Relaxed crystal structures

ZrBi (Cmcm), relaxed in PBE:
{"group": "Cmcm", "cell": {"a": 3.873, "b": 10.894, "c": 14.53}, "sites": [["Zr", "4c", 0, 0.1067, 0.25], ["Zr", "8f", 0, 0.4285, 0.1101], ["Bi", "4c", 0, 0.8213, 0.25], ["Bi", "8f", 0, 0.141, 0.0497]]}

Zr5Bi3 (P63/mcm), relaxed in PBE:
{"group": "P6_3/mcm", "cell": {"a": 8.699, "c": 5.883}, "sites": [["Zr", "4d", "1/3", "2/3", 0], ["Zr", "6g", 0.2531, 0, 0.25], ["Bi", "6g", 0.6135, 0, 0.25]]}

Zr3Bi (I-4), relaxed in PBE:
{"group": "I-4", "cell": {"a": 11.523, "c": 5.847}, "sites": [["Zr", "8g", 0.0808, 0.1042, 0.2002], ["Zr", "8g", 0.3539, 0.022, 0.974], ["Zr", "8g", 0.1871, 0.2143, 0.7709], ["Bi", "8g", 0.2882, 0.0314, 0.4728]]}

ZrNiBi (F-43m), relaxed in PBE:
{"group": "F-43m", "cell": {"a": 6.288}, "sites": [["Zr", "4a", 0, 0, 0], ["Bi", "4b", 0.5, 0.5, 0.5], ["Ni", "4c", 0.25, 0.25, 0.25]]}

Zr5Bi3 (C2/c), relaxed in PBE:
{"group": "C2/c", "cell": {"a": 14.816, "b": 8.747, "c": 5.942, "beta": 94.03}, "sites": [["Zr", "4e", 0, 0.2519, 0.25], ["Zr", "8f", 0.1126, 0.3894, 0.6962], ["Zr", "8f", 0.1685, 0.0073, 0.4994], ["Bi", "4e", 0, 0.8902, 0.25], ["Bi", "8f", 0.1963, 0.3009, 0.2294]]}

Zr5SnBi2 (C2/c), relaxed in PBE:
{"group": "C2/c", "cell": {"a": 15.022, "b": 8.552, "c": 5.884, "beta": 92.96}, "sites": [["Zr", "4e", 0, 0.2617, 0.25], ["Zr", "8f", 0.1177, 0.3739, 0.7132], ["Zr", "8f", 0.1648, 0.007, 0.5007], ["Sn", "4e", 0, 0.8981, 0.25], ["Bi", "8f", 0.195, 0.3062, 0.2318]]}

Zr5SnBi2 (C2/m), relaxed in PBE:
{"group": "C2/m", "cell": {"a": 8.671, "b": 14.824, "c": 5.888, "beta": 93.42}, "sites": [["Zr", "4i", 0.2499, 0, 0.2977], ["Zr", "8j", 0.3781, 0.1143, 0.7746], ["Zr", "4g", 0, 0.1694, 0], ["Zr", "4h", 0, 0.1597, 0.5], ["Sn", "4i", 0.8957, 0, 0.2217], ["Bi", "8j", 0.3063, 0.1959, 0.2607]]}

Zr2Bi (I4/mmm), relaxed in PBE:
{"group": "I4/mmm", "cell": {"a": 4.219, "c": 16.211}, "sites": [["Zr", "4c", 0, 0.5, 0], ["Zr", "4e", 0, 0, 0.3256], ["Bi", "4e", 0, 0, 0.1399]]}

Zr2Bi (C2/m), relaxed in PBE:
{"group": "I2/m", "cell": {"a": 4.229, "b": 4.216, "c": 16.186, "beta": 92.11}, "sites": [["Zr", "2b", 0, 0.5, 0], ["Zr", "2d", 0.5, 0, 0], ["Zr", "4i", 0.9733, 0, 0.3254], ["Bi", "4i", 0.0184, 0, 0.1401]]}

Zr2Bi (Pmmn), relaxed in PBE:
{"group": "Pmmn", "origin": 1, "cell": {"a": 4.223, "b": 16.145, "c": 4.229}, "sites": [["Zr", "2a", 0, 0, 0.7062], ["Zr", "2b", 0, 0.5, 0.7904], ["Zr", "4e", 0, 0.3253, 1.2987], ["Bi", "4e", 0, 0.1403, 0.2068]]}

ZrTiBi (I4/mmm), relaxed in PBE:
{"group": "I4/mmm", "cell": {"a": 4.058, "c": 16.025}, "sites": [["Zr", "4e", 0, 0, 0.1797], ["Ti", "4c", 0, 0.5, 0], ["Bi", "4e", 0, 0, 0.3693]]}

ScZrBi (Pmmn), relaxed in PBE:
{"group": "Pmmn", "origin": 1, "cell": {"a": 4.163, "b": 16.503, "c": 4.191}, "sites": [["Sc", "2a", 0, 0, 0.726], ["Sc", "2b", 0, 0.5, 0.7723], ["Zr", "4e", 0, 0.3191, 0.2747], ["Bi", "4e", 0, 0.1358, 0.2271]]}

ScZrBi (I4/mmm), relaxed in PBE:
{"group": "I4/mmm", "cell": {"a": 4.252, "c": 16.205}, "sites": [["Zr", "4c", 0, 0.5, 0], ["Sc", "4e", 0, 0, 0.3294], ["Bi", "4e", 0, 0, 0.1432]]}

Zr4NiBi2 (I4/mcm), relaxed in PBE:
{"group": "I4/mcm", "cell": {"a": 11.25, "c": 5.144}, "sites": [["Zr", "16k", 0.0828, 0.1994, 0], ["Ni", "4a", 0, 0, 0.25], ["Bi", "8h", 0.1398, 0.6398, 0]]}
